Relaxed point defects in TiSi (Pnma)

Each is one defect in a periodic cell, named by the atoms that it adds and removes. Nearby atoms may have rearranged, and its site needn't be the most stable one. Unless it was free, the lattice is the bulk crystal's, which may come from another functional.

One interstitial O atom (OSi24Ti24), relaxed in r2SCAN with the lattice free:
49
Lattice="0.002 -10.9977 0.0374 -6.5293 14.682 -5.0536 13.0552 -29.3296 0.1043" pbc="T T T"
Ti 1.148 -6.407 -4.382
Ti 1.151 -2.749 -4.37
Ti -5.369 4.601 -4.38
Si -3.561 6.463 -4.366
Ti -5.394 8.277 -4.394
Ti -5.374 11.936 -4.412
Ti 1.194 -10.086 -4.337
Si -3.555 -0.888 -4.28
Si -3.539 2.77 -4.272
Si 2.982 -15.57 -4.229
Si 2.97 -11.994 -4.154
Si 2.95 -8.217 -4.18
Si 6.231 -19.223 -3.17
Si 6.262 -15.573 -3.172
Si -0.246 -8.264 -3.205
Si -0.228 -4.553 -3.242
Ti -2.086 -2.672 -3.173
Si -0.256 -0.898 -3.227
Ti -2.095 0.925 -3.15
Ti -2.043 4.587 -3.233
Si 6.228 -22.903 -3.149
Ti 4.418 -17.392 -3.1
Ti 4.434 -13.776 -3.08
Ti 4.388 -10.064 -3.144
Ti 8.624 -30.234 -1.761
Ti 8.569 -22.814 -1.824
Ti 2.126 -15.565 -1.809
Ti 2.113 -11.925 -1.778
Ti 2.114 -8.235 -1.816
Si 0.303 -6.42 -1.78
Si 0.295 -2.735 -1.786
Ti 8.63 -26.656 -1.743
Si 6.851 -24.744 -1.704
Si 6.758 -21.037 -1.721
Si 6.796 -17.413 -1.72
Si 0.313 -10.082 -1.748
O 10.359 -23.68 -1.602
Si 3.552 -17.384 -0.688
Si 3.561 -13.745 -0.67
Si 3.553 -10.084 -0.712
Ti 11.955 -33.893 -0.557
Si 10.085 -32.032 -0.621
Si 10.096 -28.433 -0.623
Ti 5.392 -22.926 -0.576
Ti 5.361 -19.221 -0.584
Ti 5.39 -15.568 -0.588
Ti 11.922 -37.609 -0.511
Ti 11.932 -30.237 -0.539
Si 10.028 -24.91 -0.514
